Relaxed surfaces of NbAsO5 (P4/n)

Miller indices refer to the conventional cell with roughly a = 6.6 Å, c = 4.1 Å. A slab's termination, or an adsorbate's site, needn't be the most stable one. Unless it was free, the lattice is the bulk crystal's, which may come from another functional.

A (001) slab (6 As, 6 Nb and 30 O atoms), relaxed in r2SCAN:
42
Lattice="6.57 0 0 0 6.57 0 0 0 28.8735" pbc="T T F"
O 1.643 1.643 7.225
Nb 1.643 1.643 8.906
O 3.611 1.3 9.219
O 6.244 1.985 9.219
O 1.985 3.611 9.219
O 1.3 6.244 9.219
As 4.928 1.643 10.174
As 1.643 4.928 10.174
O 5.237 0.27 11.121
O 4.618 3.015 11.121
O 0.27 4.618 11.121
O 3.015 5.237 11.121
O 1.643 1.643 11.444
Nb 4.928 4.928 11.56
Nb 1.643 1.643 13.18
O 4.928 4.928 13.298
O 3.598 1.323 13.466
O 6.257 1.962 13.466
O 1.962 3.598 13.466
O 1.323 6.257 13.466
As 4.928 1.643 14.437
As 1.643 4.928 14.437
O 5.248 0.313 15.407
O 4.608 2.972 15.407
O 0.313 4.608 15.407
O 2.972 5.248 15.407
O 1.643 1.643 15.575
Nb 4.928 4.928 15.694
Nb 1.643 1.643 17.313
O 4.928 4.928 17.43
O 3.555 1.333 17.752
O 6.3 1.952 17.752
O 1.952 3.555 17.752
O 1.333 6.3 17.752
As 4.928 1.643 18.7
As 1.643 4.928 18.7
O 5.27 0.326 19.654
O 4.585 2.959 19.654
O 0.326 4.585 19.654
O 2.959 5.27 19.654
Nb 4.928 4.928 19.968
O 4.928 4.928 21.649
